Relaxed structures from a DFT study of these cases:
- a 2-atom Ru cluster on bare α-MoO3(010)
- a single Ru adatom on bare α-MoO3(010)
- a 3-atom Ru cluster on bare α-MoO3(010)
- a 4-atom Ru cluster on bare α-MoO3(010)
- a 5-atom Ru cluster on bare α-MoO3(010)
- a 6-atom Ru cluster on bare α-MoO3(010)

They can include metastable forms and reference structures, such as a clean host or a free molecule. Learned potentials proposed many of the starting structures, and made any amorphous part.

A slab (Mo18O54Ru2), relaxed in rev-vdW-DF2 with the first 27 atoms held:
74
Lattice="11.0355 0 0 0 11.7096 0 0 0 24.7" pbc="T T F"
O 2.754 3.767 2
O 6.432 3.767 2
O 10.111 3.767 2
O 2.754 7.671 2
O 6.432 7.671 2
O 10.111 7.671 2
O 2.754 11.574 2
O 6.432 11.574 2
O 10.111 11.574 2
Mo 2.754 3.602 3.657
Mo 6.432 3.602 3.657
Mo 10.111 3.602 3.657
Mo 2.754 7.505 3.657
Mo 6.432 7.505 3.657
Mo 10.111 7.505 3.657
Mo 2.754 11.408 3.657
Mo 6.432 11.408 3.657
Mo 10.111 11.408 3.657
O 2.754 1.868 3.876
O 6.432 1.868 3.876
O 10.111 1.868 3.876
O 2.754 5.771 3.876
O 6.432 5.771 3.876
O 10.111 5.771 3.876
O 2.754 9.674 3.876
O 6.432 9.674 3.876
O 10.111 9.674 3.876
O 0.884 3.866 4.179
O 4.594 3.881 4.156
O 0.906 7.776 4.221
O 4.593 7.794 4.19
O 8.277 7.781 4.205
O 0.906 11.679 4.186
O 4.599 11.706 4.168
O 8.281 0.003 4.266
O 8.273 3.911 4.324
O 6.372 4.023 5.97
O 6.398 11.616 6.029
O 2.794 0.008 6.075
O 2.765 3.852 6.088
O 10.074 3.895 6.075
O 2.763 7.762 6.084
O 6.442 7.814 6.073
O 10.079 7.797 6.131
O 10.179 11.572 6.068
Ru 9.918 1.851 6.23
O 0.88 1.922 6.295
O 8.258 9.816 6.339
O 4.669 1.995 6.428
O 7.93 2.032 6.356
O 4.574 9.808 6.438
Mo 8.165 4.266 6.489
O 0.912 5.787 6.483
O 4.571 5.898 6.45
O 0.986 9.709 6.509
Mo 8.23 0.021 6.578
O 8.251 5.985 6.627
Mo 4.62 0.206 6.666
Mo 0.967 3.913 6.741
Mo 4.559 4.117 6.677
Mo 0.917 7.692 6.701
Mo 4.573 8.015 6.657
Mo 8.264 8.046 6.685
Mo 1.026 11.511 6.73
O 8.204 3.724 8.2
O 4.654 0.098 8.344
Ru 8.298 1.76 8.263
O 4.566 7.893 8.331
O 0.986 3.862 8.411
O 4.598 3.987 8.352
O 0.93 7.751 8.37
O 8.264 8.04 8.363
O 8.425 11.51 8.383
O 1.048 11.683 8.395

A slab (Mo18O54Ru3, net moment 2 μB), relaxed in r2SCAN+rVV10 with the first 27 atoms held:
75
Lattice="11.0355 0 0 0 11.7096 0 0 0 24.7" pbc="T T F"
O 2.754 3.767 2
O 6.432 3.767 2
O 10.111 3.767 2
O 2.754 7.671 2
O 6.432 7.671 2
O 10.111 7.671 2
O 2.754 11.574 2
O 6.432 11.574 2
O 10.111 11.574 2
Mo 2.754 3.602 3.657
Mo 6.432 3.602 3.657
Mo 10.111 3.602 3.657
Mo 2.754 7.505 3.657
Mo 6.432 7.505 3.657
Mo 10.111 7.505 3.657
Mo 2.754 11.408 3.657
Mo 6.432 11.408 3.657
Mo 10.111 11.408 3.657
O 2.754 1.868 3.876
O 6.432 1.868 3.876
O 10.111 1.868 3.876
O 2.754 5.771 3.876
O 6.432 5.771 3.876
O 10.111 5.771 3.876
O 2.754 9.674 3.876
O 6.432 9.674 3.876
O 10.111 9.674 3.876
O 0.901 3.885 4.226
O 4.607 3.892 4.225
O 8.271 3.896 4.173
O 4.586 7.797 4.189
O 8.276 7.794 4.166
O 0.924 11.672 4.191
O 8.264 11.694 4.168
O 0.922 7.808 4.264
O 4.585 11.677 4.278
O 2.751 3.92 5.783
O 10.108 0.022 6.03
O 10.119 7.81 5.981
O 2.749 7.867 6.028
O 6.434 11.687 6.008
O 6.456 3.925 6.06
O 10.092 3.876 6.053
O 6.448 7.793 6.059
O 2.738 11.636 6.054
O 0.963 1.952 6.333
O 0.966 5.867 6.349
O 4.558 5.885 6.333
O 8.291 9.809 6.345
O 4.529 1.963 6.368
O 8.261 1.991 6.378
O 8.31 5.925 6.39
Mo 0.957 3.88 6.515
Mo 4.543 3.991 6.508
Mo 0.919 8.016 6.485
O 0.866 9.781 6.524
O 4.629 9.76 6.518
Mo 4.58 11.545 6.516
Mo 0.902 0.146 6.622
Mo 8.262 0.231 6.584
Mo 8.274 4.153 6.612
Mo 4.598 7.727 6.634
Mo 8.271 8.04 6.587
O 8.228 0.082 8.246
O 4.574 0.243 8.23
Ru 0.942 5.575 8.245
O 0.928 7.598 8.206
O 0.934 0.112 8.285
Ru 4.555 2.283 8.26
O 8.274 4.002 8.278
O 4.555 7.755 8.295
O 8.319 7.921 8.25
O 0.791 3.596 8.442
O 4.732 4.261 8.439
Ru 2.762 3.924 8.451

A slab (Mo18O54Ru3, net moment 2 μB), relaxed in r2SCAN+rVV10 with the first 27 atoms held:
75
Lattice="11.0355 0 0 0 11.7096 0 0 0 24.7" pbc="T T F"
O 2.754 3.767 2
O 6.432 3.767 2
O 10.111 3.767 2
O 2.754 7.671 2
O 6.432 7.671 2
O 10.111 7.671 2
O 2.754 11.574 2
O 6.432 11.574 2
O 10.111 11.574 2
Mo 2.754 3.602 3.657
Mo 6.432 3.602 3.657
Mo 10.111 3.602 3.657
Mo 2.754 7.505 3.657
Mo 6.432 7.505 3.657
Mo 10.111 7.505 3.657
Mo 2.754 11.408 3.657
Mo 6.432 11.408 3.657
Mo 10.111 11.408 3.657
O 2.754 1.868 3.876
O 6.432 1.868 3.876
O 10.111 1.868 3.876
O 2.754 5.771 3.876
O 6.432 5.771 3.876
O 10.111 5.771 3.876
O 2.754 9.674 3.876
O 6.432 9.674 3.876
O 10.111 9.674 3.876
O 0.916 3.897 4.244
O 4.591 3.897 4.244
O 8.271 3.891 4.161
O 0.92 7.771 4.207
O 4.587 7.771 4.207
O 8.271 7.796 4.179
O 0.904 11.688 4.235
O 4.603 11.687 4.235
O 8.272 11.705 4.167
O 2.753 0.031 5.795
O 2.754 3.961 5.922
O 6.441 3.916 6.01
O 10.102 3.917 6.008
O 6.436 7.817 6.029
O 10.107 7.818 6.028
O 2.753 7.79 6.059
O 6.455 11.708 6.069
O 10.089 11.707 6.068
O 8.272 5.907 6.347
O 0.883 1.99 6.359
O 4.624 1.991 6.36
O 8.272 2.039 6.362
O 0.95 9.778 6.363
O 4.558 9.777 6.365
O 8.272 9.828 6.388
Mo 0.918 4.072 6.483
Mo 4.589 4.069 6.484
O 0.881 5.852 6.514
O 4.626 5.851 6.514
Mo 4.53 11.648 6.518
Mo 0.977 11.653 6.518
Mo 8.271 0.274 6.61
Mo 8.272 4.158 6.585
Mo 0.922 7.909 6.619
Mo 4.585 7.904 6.62
Mo 8.271 8.075 6.58
Ru 1.39 1.692 8.22
Ru 4.114 1.692 8.219
O 1.129 3.685 8.209
O 4.376 3.686 8.211
O 8.272 7.901 8.241
O 8.271 0.151 8.276
O 8.274 4.029 8.251
O 0.991 7.913 8.283
O 4.514 7.912 8.284
Ru 2.754 11.397 8.515
O 0.774 11.492 8.459
O 4.734 11.493 8.459

A slab (Mo18O54Ru3, net moment 2 μB), relaxed in r2SCAN+rVV10 with the first 27 atoms held:
75
Lattice="11.0355 0 0 0 11.7096 0 0 0 24.7" pbc="T T F"
O 2.754 3.767 2
O 6.432 3.767 2
O 10.111 3.767 2
O 2.754 7.671 2
O 6.432 7.671 2
O 10.111 7.671 2
O 2.754 11.574 2
O 6.432 11.574 2
O 10.111 11.574 2
Mo 2.754 3.602 3.657
Mo 6.432 3.602 3.657
Mo 10.111 3.602 3.657
Mo 2.754 7.505 3.657
Mo 6.432 7.505 3.657
Mo 10.111 7.505 3.657
Mo 2.754 11.408 3.657
Mo 6.432 11.408 3.657
Mo 10.111 11.408 3.657
O 2.754 1.868 3.876
O 6.432 1.868 3.876
O 10.111 1.868 3.876
O 2.754 5.771 3.876
O 6.432 5.771 3.876
O 10.111 5.771 3.876
O 2.754 9.674 3.876
O 6.432 9.674 3.876
O 10.111 9.674 3.876
O 0.929 3.875 4.228
O 4.592 3.895 4.202
O 8.258 3.875 4.224
O 0.926 7.781 4.227
O 4.594 7.795 4.197
O 8.259 7.782 4.231
O 0.908 11.685 4.212
O 4.593 11.698 4.179
O 8.278 11.686 4.212
O 10.113 3.96 5.819
O 10.11 7.764 5.826
O 2.761 0.011 6.027
O 6.425 0.015 6.027
O 2.75 3.893 6.113
O 6.437 3.89 6.112
O 2.759 7.783 6.102
O 6.425 7.786 6.101
O 10.111 11.678 6.064
O 0.866 1.948 6.362
O 4.591 2.021 6.377
O 8.32 1.952 6.363
O 4.592 5.904 6.408
O 0.906 9.752 6.359
O 4.592 9.808 6.372
O 8.279 9.756 6.358
Mo 8.276 0.002 6.588
Mo 4.593 0.254 6.583
Mo 0.9 3.717 6.611
Mo 8.291 3.725 6.617
Mo 4.596 4.151 6.645
O 0.896 5.86 6.604
O 8.289 5.855 6.602
Mo 0.9 7.98 6.617
Mo 8.283 7.987 6.611
Mo 4.591 8.058 6.638
Mo 0.911 11.703 6.589
Ru 10.11 5.868 7.18
O 4.594 0.101 8.244
O 0.876 0.011 8.254
O 8.309 0.013 8.253
O 4.597 3.996 8.305
O 4.591 7.943 8.302
O 1.04 3.762 8.413
O 8.155 3.763 8.419
O 1.035 7.958 8.419
O 8.142 7.958 8.412
Ru 10.116 3.971 8.478
Ru 10.106 7.778 8.478

A slab (Mo18O54Ru3, net moment 4 μB), relaxed in r2SCAN+rVV10 with the first 27 atoms held:
75
Lattice="11.0355 0 0 0 11.7096 0 0 0 24.7" pbc="T T F"
O 2.754 3.767 2
O 6.432 3.767 2
O 10.111 3.767 2
O 2.754 7.671 2
O 6.432 7.671 2
O 10.111 7.671 2
O 2.754 11.574 2
O 6.432 11.574 2
O 10.111 11.574 2
Mo 2.754 3.602 3.657
Mo 6.432 3.602 3.657
Mo 10.111 3.602 3.657
Mo 2.754 7.505 3.657
Mo 6.432 7.505 3.657
Mo 10.111 7.505 3.657
Mo 2.754 11.408 3.657
Mo 6.432 11.408 3.657
Mo 10.111 11.408 3.657
O 2.754 1.868 3.876
O 6.432 1.868 3.876
O 10.111 1.868 3.876
O 2.754 5.771 3.876
O 6.432 5.771 3.876
O 10.111 5.771 3.876
O 2.754 9.674 3.876
O 6.432 9.674 3.876
O 10.111 9.674 3.876
O 8.277 3.884 4.157
O 4.589 7.752 4.245
O 8.281 7.774 4.177
O 0.914 11.673 4.233
O 4.591 11.65 4.249
O 8.273 11.687 4.198
O 0.926 3.848 4.282
O 4.595 3.807 4.293
O 0.907 7.793 4.312
O 10.119 0 6.046
O 10.048 3.816 6.009
O 6.498 3.906 6.007
O 2.744 7.757 6.025
O 6.467 7.77 6.003
O 10.047 7.889 6.036
O 2.717 0.003 6.106
O 2.83 3.744 6.138
O 6.445 11.667 6.066
Ru 2.563 5.723 6.193
O 4.559 5.818 6.21
O 0.568 5.893 6.195
O 8.252 2.009 6.396
O 8.329 5.915 6.403
O 8.257 9.813 6.409
O 0.867 2.036 6.511
Mo 0.869 4.004 6.47
Mo 0.82 8.04 6.473
O 4.601 9.67 6.528
O 0.902 9.776 6.529
Mo 0.903 0.221 6.631
Mo 8.248 0.245 6.603
O 4.699 1.928 6.579
Mo 4.736 3.709 6.594
Mo 8.305 4.153 6.619
Mo 4.675 7.821 6.57
Mo 8.237 8.061 6.631
Mo 4.593 11.59 6.676
O 1.151 7.577 8.194
O 0.912 0.054 8.291
O 8.245 0.097 8.266
O 8.282 4.01 8.286
O 4.787 4.136 8.302
O 1.098 4.249 8.258
O 4.725 7.537 8.301
O 8.185 7.909 8.297
O 4.587 11.651 8.334
Ru 2.03 5.893 8.64
Ru 4.15 5.809 9.242

A slab (Mo18O54Ru3, net moment 2 μB), relaxed in r2SCAN+rVV10 with the first 27 atoms held:
75
Lattice="11.0355 0 0 0 11.7096 0 0 0 24.7" pbc="T T F"
O 2.754 3.767 2
O 6.432 3.767 2
O 10.111 3.767 2
O 2.754 7.671 2
O 6.432 7.671 2
O 10.111 7.671 2
O 2.754 11.574 2
O 6.432 11.574 2
O 10.111 11.574 2
Mo 2.754 3.602 3.657
Mo 6.432 3.602 3.657
Mo 10.111 3.602 3.657
Mo 2.754 7.505 3.657
Mo 6.432 7.505 3.657
Mo 10.111 7.505 3.657
Mo 2.754 11.408 3.657
Mo 6.432 11.408 3.657
Mo 10.111 11.408 3.657
O 2.754 1.868 3.876
O 6.432 1.868 3.876
O 10.111 1.868 3.876
O 2.754 5.771 3.876
O 6.432 5.771 3.876
O 10.111 5.771 3.876
O 2.754 9.674 3.876
O 6.432 9.674 3.876
O 10.111 9.674 3.876
O 0.889 3.874 4.235
O 4.593 3.898 4.161
O 8.289 3.861 4.232
O 0.916 7.798 4.176
O 4.596 7.796 4.169
O 0.907 11.684 4.207
O 4.597 11.699 4.172
O 8.279 11.701 4.236
O 8.27 7.752 4.26
O 10.151 7.922 5.804
O 2.766 0.016 6.024
O 6.427 0.007 6.022
O 6.382 3.799 6.043
O 2.783 3.913 6.012
O 6.38 7.816 6.044
O 10.123 -0.001 6.062
O 2.795 7.793 6.115
O 10.071 3.968 6.281
O 0.952 5.918 6.266
O 8.268 9.759 6.255
O 4.564 2.017 6.36
O 8.068 5.756 6.416
O 4.627 5.903 6.419
Ru 10.022 6.011 6.398
O 4.586 9.836 6.384
O 8.264 1.885 6.527
O 0.928 2.003 6.456
Mo 8.255 7.802 6.522
O 0.972 9.747 6.491
Mo 8.287 0.012 6.566
Mo 0.927 0.101 6.633
Mo 4.594 0.261 6.583
Mo 4.582 4.152 6.62
Mo 4.594 8.09 6.648
Mo 1 3.856 6.687
Mo 0.918 7.966 6.658
Mo 8.137 3.762 6.77
O 4.622 0.124 8.247
O 0.895 0.041 8.291
O 1.107 3.974 8.339
O 4.559 3.978 8.278
O 4.645 7.969 8.314
O 8.329 11.497 8.307
O 8.051 3.8 8.425
O 8.038 7.46 8.445
Ru 10.042 7.65 8.438
Ru 8.325 9.404 8.391
O 0.945 7.735 8.451

A slab (Mo18O54Ru3, net moment 2 μB), relaxed in PBEsol with the first 27 atoms held:
75
Lattice="11.0355 0 0 0 11.7096 0 0 0 24.7" pbc="T T F"
O 2.754 3.767 2
O 6.432 3.767 2
O 10.111 3.767 2
O 2.754 7.671 2
O 6.432 7.671 2
O 10.111 7.671 2
O 2.754 11.574 2
O 6.432 11.574 2
O 10.111 11.574 2
Mo 2.754 3.602 3.657
Mo 6.432 3.602 3.657
Mo 10.111 3.602 3.657
Mo 2.754 7.505 3.657
Mo 6.432 7.505 3.657
Mo 10.111 7.505 3.657
Mo 2.754 11.408 3.657
Mo 6.432 11.408 3.657
Mo 10.111 11.408 3.657
O 2.754 1.868 3.876
O 6.432 1.868 3.876
O 10.111 1.868 3.876
O 2.754 5.771 3.876
O 6.432 5.771 3.876
O 10.111 5.771 3.876
O 2.754 9.674 3.876
O 6.432 9.674 3.876
O 10.111 9.674 3.876
O 0.916 3.894 4.242
O 4.591 3.895 4.242
O 8.271 3.883 4.152
O 0.92 7.768 4.205
O 4.587 7.768 4.205
O 8.271 7.789 4.176
O 0.905 11.678 4.24
O 4.603 11.678 4.24
O 8.271 11.696 4.168
O 2.754 0.023 5.792
O 2.754 3.968 5.909
O 6.444 3.912 6.004
O 10.099 3.911 6.003
O 6.43 7.825 6.03
O 10.113 7.823 6.029
O 2.754 7.779 6.061
O 6.443 11.703 6.077
O 10.1 11.704 6.076
O 0.877 1.994 6.347
O 4.63 1.994 6.348
O 8.272 2.021 6.376
O 8.271 5.904 6.356
O 0.955 9.767 6.395
O 4.554 9.767 6.396
O 8.271 9.818 6.391
Mo 0.918 4.057 6.462
Mo 4.589 4.056 6.464
O 0.883 5.845 6.518
O 4.623 5.844 6.517
Mo 0.977 11.638 6.509
Mo 4.531 11.636 6.509
Mo 8.271 0.245 6.606
Mo 8.271 4.141 6.578
Mo 0.921 7.885 6.615
Mo 4.587 7.882 6.616
Mo 8.272 8.05 6.576
Ru 1.423 1.695 8.186
Ru 4.082 1.695 8.186
O 1.143 3.654 8.2
O 4.363 3.654 8.201
O 8.271 4.01 8.248
O 8.272 7.891 8.241
O 8.271 0.123 8.276
O 0.977 7.877 8.284
O 4.53 7.877 8.285
Ru 2.753 11.405 8.524
O 0.786 11.524 8.463
O 4.721 11.524 8.463

A slab (Mo18O54Ru3, net moment 2 μB), relaxed in rev-vdW-DF2 with the first 27 atoms held:
75
Lattice="11.0355 0 0 0 11.7096 0 0 0 24.7" pbc="T T F"
O 2.754 3.767 2
O 6.432 3.767 2
O 10.111 3.767 2
O 2.754 7.671 2
O 6.432 7.671 2
O 10.111 7.671 2
O 2.754 11.574 2
O 6.432 11.574 2
O 10.111 11.574 2
Mo 2.754 3.602 3.657
Mo 6.432 3.602 3.657
Mo 10.111 3.602 3.657
Mo 2.754 7.505 3.657
Mo 6.432 7.505 3.657
Mo 10.111 7.505 3.657
Mo 2.754 11.408 3.657
Mo 6.432 11.408 3.657
Mo 10.111 11.408 3.657
O 2.754 1.868 3.876
O 6.432 1.868 3.876
O 10.111 1.868 3.876
O 2.754 5.771 3.876
O 6.432 5.771 3.876
O 10.111 5.771 3.876
O 2.754 9.674 3.876
O 6.432 9.674 3.876
O 10.111 9.674 3.876
O 8.271 3.89 4.17
O 0.92 7.773 4.219
O 4.588 7.773 4.22
O 8.271 7.796 4.192
O 8.271 11.703 4.182
O 0.916 3.898 4.258
O 4.592 3.898 4.258
O 0.904 11.686 4.253
O 4.603 11.686 4.253
O 2.754 0.02 5.826
O 2.754 3.955 5.947
O 6.443 3.903 6.044
O 10.1 3.903 6.043
O 2.754 7.761 6.102
O 6.432 7.81 6.074
O 10.111 7.81 6.072
O 6.446 11.698 6.115
O 10.097 11.699 6.115
O 0.885 1.985 6.402
O 4.623 1.986 6.403
O 8.272 2.019 6.42
O 8.272 5.9 6.397
O 0.957 9.759 6.408
O 4.551 9.758 6.409
O 8.271 9.816 6.435
Mo 0.919 4.044 6.523
Mo 4.589 4.043 6.524
Mo 8.271 4.13 6.64
O 0.878 5.842 6.566
O 4.629 5.841 6.566
Mo 8.272 8.041 6.639
Mo 0.975 11.63 6.557
Mo 4.532 11.628 6.558
Mo 8.271 0.237 6.671
Mo 0.92 7.874 6.674
Mo 4.587 7.872 6.674
O 8.272 0.126 8.35
Ru 1.405 1.68 8.271
Ru 4.1 1.68 8.271
O 1.14 3.666 8.272
O 4.366 3.666 8.273
O 8.272 4.013 8.319
O 8.272 7.89 8.313
O 0.98 7.899 8.351
O 4.527 7.899 8.351
O 0.767 11.485 8.514
O 4.739 11.486 8.514
Ru 2.753 11.371 8.592

A slab (Mo18O54Ru3), relaxed in PBEsol with the first 27 atoms held:
75
Lattice="11.0355 0 0 0 11.7096 0 0 0 24.7" pbc="T T F"
O 2.754 3.767 2
O 6.432 3.767 2
O 10.111 3.767 2
O 2.754 7.671 2
O 6.432 7.671 2
O 10.111 7.671 2
O 2.754 11.574 2
O 6.432 11.574 2
O 10.111 11.574 2
Mo 2.754 3.602 3.657
Mo 6.432 3.602 3.657
Mo 10.111 3.602 3.657
Mo 2.754 7.505 3.657
Mo 6.432 7.505 3.657
Mo 10.111 7.505 3.657
Mo 2.754 11.408 3.657
Mo 6.432 11.408 3.657
Mo 10.111 11.408 3.657
O 2.754 1.868 3.876
O 6.432 1.868 3.876
O 10.111 1.868 3.876
O 2.754 5.771 3.876
O 6.432 5.771 3.876
O 10.111 5.771 3.876
O 2.754 9.674 3.876
O 6.432 9.674 3.876
O 10.111 9.674 3.876
O 8.282 3.843 4.227
O 0.895 3.854 4.23
O 4.597 3.88 4.174
O 0.917 7.777 4.204
O 4.6 7.779 4.177
O 0.906 11.658 4.211
O 4.603 11.677 4.174
O 8.263 7.742 4.281
O 8.28 11.673 4.293
O 10.137 7.931 5.784
O 2.758 0.022 6.028
O 6.432 0.023 6.017
O 2.78 3.909 6.026
O 10.127 0.024 6.052
O 6.397 3.79 6.084
O 2.796 7.779 6.107
O 6.388 7.811 6.064
O 10.071 3.962 6.218
O 0.963 5.894 6.212
Ru 10.031 5.993 6.293
O 4.569 2.005 6.382
O 8.061 5.75 6.37
O 4.634 5.883 6.448
O 8.3 9.733 6.379
O 4.589 9.814 6.404
Mo 8.282 0.062 6.509
O 0.928 2.004 6.475
Mo 8.253 7.723 6.492
O 0.967 9.733 6.495
Mo 0.927 0.116 6.615
Mo 4.588 0.229 6.583
O 8.275 1.905 6.615
Mo 4.585 4.111 6.635
Mo 0.926 7.958 6.587
Mo 0.999 3.871 6.663
Mo 4.594 8.05 6.655
Mo 8.151 3.788 6.771
O 0.889 0.015 8.277
O 4.613 0.097 8.251
O 4.543 3.946 8.298
O 1.069 4.01 8.321
O 4.621 7.934 8.325
Ru 8.393 9.395 8.265
O 8.297 11.367 8.257
O 8.101 3.883 8.432
O 8.117 7.452 8.441
Ru 10.093 7.569 8.354
O 0.957 7.662 8.401

A slab (Mo18O54Ru3), relaxed in rev-vdW-DF2 with the first 27 atoms held:
75
Lattice="11.0355 0 0 0 11.7096 0 0 0 24.7" pbc="T T F"
O 2.754 3.767 2
O 6.432 3.767 2
O 10.111 3.767 2
O 2.754 7.671 2
O 6.432 7.671 2
O 10.111 7.671 2
O 2.754 11.574 2
O 6.432 11.574 2
O 10.111 11.574 2
Mo 2.754 3.602 3.657
Mo 6.432 3.602 3.657
Mo 10.111 3.602 3.657
Mo 2.754 7.505 3.657
Mo 6.432 7.505 3.657
Mo 10.111 7.505 3.657
Mo 2.754 11.408 3.657
Mo 6.432 11.408 3.657
Mo 10.111 11.408 3.657
O 2.754 1.868 3.876
O 6.432 1.868 3.876
O 10.111 1.868 3.876
O 2.754 5.771 3.876
O 6.432 5.771 3.876
O 10.111 5.771 3.876
O 2.754 9.674 3.876
O 6.432 9.674 3.876
O 10.111 9.674 3.876
O 4.594 3.89 4.187
O 8.286 3.853 4.235
O 0.918 7.788 4.2
O 4.598 7.787 4.185
O 0.904 11.67 4.224
O 4.6 11.684 4.184
O 0.894 3.865 4.252
O 8.266 7.754 4.301
O 8.281 11.685 4.303
O 10.15 7.899 5.829
O 6.432 0.013 6.041
O 2.757 0.004 6.074
O 10.122 0.018 6.092
O 6.396 3.776 6.114
O 2.785 3.908 6.066
O 6.383 7.817 6.09
O 2.796 7.779 6.169
O 10.065 3.946 6.288
O 0.965 5.897 6.284
O 4.564 2 6.415
O 8.034 5.745 6.391
Ru 10.022 5.972 6.389
O 8.305 9.734 6.429
O 0.928 1.995 6.511
O 4.64 5.887 6.498
Mo 8.247 7.73 6.543
O 4.591 9.813 6.454
Mo 8.278 0.071 6.565
Mo 4.585 0.219 6.643
O 0.958 9.732 6.555
Mo 0.925 0.098 6.686
O 8.273 1.914 6.676
Mo 1.006 3.858 6.733
Mo 4.587 4.106 6.693
Mo 0.93 7.947 6.682
Mo 4.596 8.043 6.726
Mo 8.14 3.805 6.861
O 4.616 0.109 8.321
Ru 8.351 9.4 8.341
O 8.262 11.394 8.323
O 0.888 0.033 8.359
O 4.554 3.941 8.364
O 1.098 3.983 8.399
Ru 10.065 7.561 8.446
O 4.64 7.941 8.405
O 8.057 3.903 8.528
O 8.069 7.44 8.492
O 0.955 7.679 8.497

A slab (Mo18O54Ru4), relaxed in r2SCAN+rVV10 with the first 27 atoms held:
76
Lattice="11.0355 0 0 0 11.7096 0 0 0 24.7" pbc="T T F"
O 2.754 3.767 2
O 6.432 3.767 2
O 10.111 3.767 2
O 2.754 7.671 2
O 6.432 7.671 2
O 10.111 7.671 2
O 2.754 11.574 2
O 6.432 11.574 2
O 10.111 11.574 2
Mo 2.754 3.602 3.657
Mo 6.432 3.602 3.657
Mo 10.111 3.602 3.657
Mo 2.754 7.505 3.657
Mo 6.432 7.505 3.657
Mo 10.111 7.505 3.657
Mo 2.754 11.408 3.657
Mo 6.432 11.408 3.657
Mo 10.111 11.408 3.657
O 2.754 1.868 3.876
O 6.432 1.868 3.876
O 10.111 1.868 3.876
O 2.754 5.771 3.876
O 6.432 5.771 3.876
O 10.111 5.771 3.876
O 2.754 9.674 3.876
O 6.432 9.674 3.876
O 10.111 9.674 3.876
O 0.914 3.894 4.162
O 0.915 7.795 4.179
O 4.599 7.775 4.216
O 8.266 7.775 4.217
O 0.915 11.701 4.181
O 4.583 11.686 4.237
O 8.281 11.685 4.236
O 4.582 3.891 4.251
O 8.283 3.891 4.252
O 6.431 0.015 5.809
O 6.432 3.996 5.761
O 2.733 3.896 6.044
O 10.132 3.898 6.046
O 2.756 7.821 6.034
O 6.431 7.8 6.049
O 10.111 7.822 6.036
O 2.754 0.014 6.076
O 10.111 0.015 6.075
O 0.914 2.02 6.384
O 4.634 2.002 6.387
O 8.229 2.002 6.388
O 0.914 5.927 6.367
O 0.914 9.826 6.361
O 4.631 9.787 6.392
O 8.23 9.785 6.393
Mo 4.643 4.068 6.498
Mo 8.22 4.064 6.499
O 4.581 5.841 6.483
O 8.283 5.84 6.482
Mo 8.208 11.65 6.535
Mo 4.652 11.656 6.535
Mo 0.912 0.267 6.609
Mo 0.914 4.172 6.608
Mo 4.603 7.91 6.607
Mo 8.26 7.903 6.608
Mo 0.914 8.072 6.585
Ru 5.223 1.74 8.248
Ru 7.64 1.739 8.249
O 0.914 7.935 8.248
O 0.91 0.119 8.273
O 0.915 4.033 8.272
O 4.69 7.87 8.273
O 8.17 7.869 8.274
O 4.427 3.789 8.374
O 8.434 3.791 8.376
Ru 6.431 3.866 8.409
O 4.411 11.524 8.441
O 8.454 11.525 8.441
Ru 6.432 11.398 8.556

A slab (Mo18O54Ru4, net moment 4 μB), relaxed in r2SCAN+rVV10 with the first 27 atoms held:
76
Lattice="11.0355 0 0 0 11.7096 0 0 0 24.7" pbc="T T F"
O 2.754 3.767 2
O 6.432 3.767 2
O 10.111 3.767 2
O 2.754 7.671 2
O 6.432 7.671 2
O 10.111 7.671 2
O 2.754 11.574 2
O 6.432 11.574 2
O 10.111 11.574 2
Mo 2.754 3.602 3.657
Mo 6.432 3.602 3.657
Mo 10.111 3.602 3.657
Mo 2.754 7.505 3.657
Mo 6.432 7.505 3.657
Mo 10.111 7.505 3.657
Mo 2.754 11.408 3.657
Mo 6.432 11.408 3.657
Mo 10.111 11.408 3.657
O 2.754 1.868 3.876
O 6.432 1.868 3.876
O 10.111 1.868 3.876
O 2.754 5.771 3.876
O 6.432 5.771 3.876
O 10.111 5.771 3.876
O 2.754 9.674 3.876
O 6.432 9.674 3.876
O 10.111 9.674 3.876
O 4.593 3.873 4.208
O 4.592 7.772 4.219
O 4.593 11.67 4.211
O 0.909 3.825 4.261
O 8.278 3.824 4.263
O 0.936 7.72 4.292
O 8.25 7.722 4.288
O 0.921 11.658 4.288
O 8.264 11.658 4.286
O 10.108 7.98 5.786
O 10.109 11.699 5.966
O 2.756 0.024 6.07
O 6.436 0.022 6.067
O 2.788 3.816 6.085
O 6.395 3.822 6.08
O 2.786 7.784 6.139
O 6.395 7.782 6.139
O 10.114 3.956 6.181
Ru 10.119 5.998 6.183
O 1.08 5.789 6.334
O 8.118 5.796 6.306
O 4.594 1.993 6.4
O 4.586 5.884 6.445
O 1.024 9.739 6.391
O 8.166 9.735 6.392
O 4.595 9.815 6.398
Mo 0.904 0.063 6.517
Mo 8.288 0.071 6.523
Mo 0.907 7.768 6.546
Mo 8.273 7.774 6.547
Mo 4.598 0.24 6.605
O 0.899 1.91 6.561
O 8.288 1.911 6.564
Mo 4.595 4.13 6.646
Mo 1.012 3.807 6.724
Mo 8.176 3.817 6.719
Mo 4.59 8.066 6.664
O 4.602 0.088 8.271
O 4.598 3.954 8.306
O 4.591 7.95 8.332
Ru 0.42 9.457 8.314
Ru 8.748 9.454 8.327
O 0.645 11.466 8.251
O 8.532 11.472 8.255
O 0.999 3.916 8.383
O 8.178 3.933 8.376
Ru 10.104 7.383 8.451
O 1.052 7.534 8.479
O 8.123 7.526 8.48
